Relaxed surfaces of Mn3CuN (Pm-3m)

Miller indices refer to the conventional cell with roughly a = 3.9 Å. A slab's termination, or an adsorbate's site, needn't be the most stable one. Unless it was free, the lattice is the bulk crystal's, which may come from another functional.

A (100) slab (3 Cu, 9 Mn and 3 N atoms, net moment 33.8 μB), relaxed in r2SCAN with the first 5 atoms held:
15
Lattice="3.9359 0 0 0 3.9359 0 0 0 24.1197" pbc="T T F"
Cu 0 0 11.076
Mn 1.968 1.968 11.076
Mn 1.968 0 13.044
Mn 0 1.968 13.044
N 1.968 1.968 13.044
Mn 1.968 1.968 7.026
Cu 0 0 7.424
Mn 1.968 0 9.101
Mn 0 1.968 9.101
N 1.968 1.968 9.13
Cu 0 0 15.022
Mn 1.968 1.968 15.02
Mn 1.968 0 16.965
Mn 0 1.968 16.965
N 1.968 1.968 17.03

A (111) slab (10 Cu, 30 Mn and 10 N atoms, net moment 110.8 μB), relaxed in r2SCAN:
50
Lattice="5.5662 0 0 0 9.6409 0 0 0 25.6419" pbc="T T F"
N 0 9.624 7.319
Mn 1.343 0.817 8.246
Mn 4.223 0.817 8.246
Mn 2.783 3.308 8.268
Mn 1.463 5.546 8.301
Mn 4.103 5.546 8.301
Mn 0 8.06 8.262
Cu 0 3.236 8.49
Cu 2.783 8.006 8.491
N 2.783 1.635 9.369
N 0 6.399 9.38
Mn 2.783 0.024 10.52
Mn 1.397 2.418 10.546
Mn 4.169 2.418 10.546
Mn 1.378 7.214 10.54
Mn 4.188 7.214 10.54
Mn 0 4.821 10.565
Cu 2.783 4.822 10.609
Cu 0 9.64 10.574
N 0 3.216 11.694
N 2.783 8.032 11.667
Mn 0 1.607 12.821
Cu 2.783 1.607 12.821
Mn 1.391 4.008 12.842
Mn 4.175 4.008 12.842
Cu 0 6.427 12.821
Mn 2.783 6.427 12.821
Mn 1.391 8.846 12.8
Mn 4.175 8.846 12.8
N 0 9.639 13.948
N 2.783 4.822 13.975
Cu 2.783 8.033 15.033
Mn 1.397 0.795 15.096
Mn 4.169 0.795 15.096
Cu 0 3.215 15.068
Mn 2.783 3.19 15.122
Mn 1.378 5.64 15.102
Mn 4.188 5.64 15.102
Mn 0 8.034 15.077
N 2.783 1.579 16.273
N 0 6.456 16.261
Cu 2.783 4.848 17.151
Cu 0 9.619 17.152
Mn 1.463 7.308 17.341
Mn 4.103 7.308 17.341
Mn 1.343 2.397 17.396
Mn 4.223 2.397 17.396
Mn 0 4.795 17.38
Mn 2.783 9.546 17.374
N 0 3.23 18.323

A (310) slab (9 Cu, 27 Mn and 9 N atoms, net moment 102.7 μB), relaxed in r2SCAN with the first 18 atoms held:
45
Lattice="3.9359 0 0 0 12.4463 0 0 0 25.4817" pbc="T T F"
Cu 0 1.245 10.874
Mn 0 7.468 10.874
N 1.968 7.468 10.874
Mn 1.968 5.601 11.496
Mn 1.968 11.824 11.496
Mn 0 3.734 12.119
N 1.968 3.734 12.119
Cu 0 9.957 12.119
Mn 1.968 1.867 12.741
Mn 1.968 8.09 12.741
Mn 0 0 13.363
N 1.968 0 13.363
Cu 0 6.223 13.363
Mn 1.968 4.356 13.985
Mn 1.968 10.579 13.985
Cu 0 2.489 14.608
Mn 0 8.712 14.608
N 1.968 8.712 14.608
Cu 0 12.164 7.428
Mn 1.968 10.369 7.7
Mn 1.968 4.474 7.99
Mn 0 2.444 8.343
N 1.968 2.487 8.322
Cu 0 8.877 8.68
Mn 1.968 0.59 8.883
Mn 1.968 7.005 8.861
Cu 0 4.994 9.6
Mn 0 11.214 9.684
N 1.968 11.214 9.665
Mn 1.968 3.028 10.262
Mn 1.968 9.348 10.297
Mn 1.968 6.811 15.122
Mn 1.968 0.64 15.233
Mn 0 5.027 15.901
N 1.968 4.978 15.916
Cu 0 11.212 15.881
Mn 1.968 3.093 16.484
Mn 1.968 9.16 16.56
Cu 0 7.476 16.828
Mn 0 1.243 17.083
N 1.968 1.217 17.158
Mn 1.968 11.697 17.614
Mn 1.968 6.206 17.741
N 1.968 9.914 18.347
Mn 0 9.631 18.41

A (210) slab (6 Cu, 18 Mn and 6 N atoms, net moment 68.8 μB), relaxed in r2SCAN with the first 10 atoms held:
30
Lattice="3.9359 0 0 0 8.8009 0 0 0 23.961" pbc="T T F"
Mn 1.968 2.64 10.66
Cu 0 7.041 10.66
Mn 0 0.88 11.54
N 1.968 0.88 11.54
Mn 1.968 5.281 11.54
Cu 0 3.52 12.421
Mn 1.968 7.921 12.421
Mn 1.968 1.76 13.301
Mn 0 6.161 13.301
N 1.968 6.161 13.301
Mn 1.968 1.005 7.295
Cu 0 5.209 7.49
Mn 1.968 3.552 7.954
Mn 0 7.889 7.987
N 1.968 7.928 7.961
Cu 0 1.792 8.837
Mn 1.968 6.155 8.84
Mn 0 4.374 9.826
N 1.968 4.415 9.802
Mn 1.968 8.75 9.794
Mn 1.968 4.348 14.081
Cu 0 0.026 14.193
N 1.968 2.628 15.141
Mn 0 2.699 15.091
Mn 1.968 6.892 15.168
Cu 0 5.257 15.673
Mn 1.968 0.752 15.875
Mn 1.968 4.175 16.756
N 1.968 7.888 16.829
Mn 0 7.64 16.93
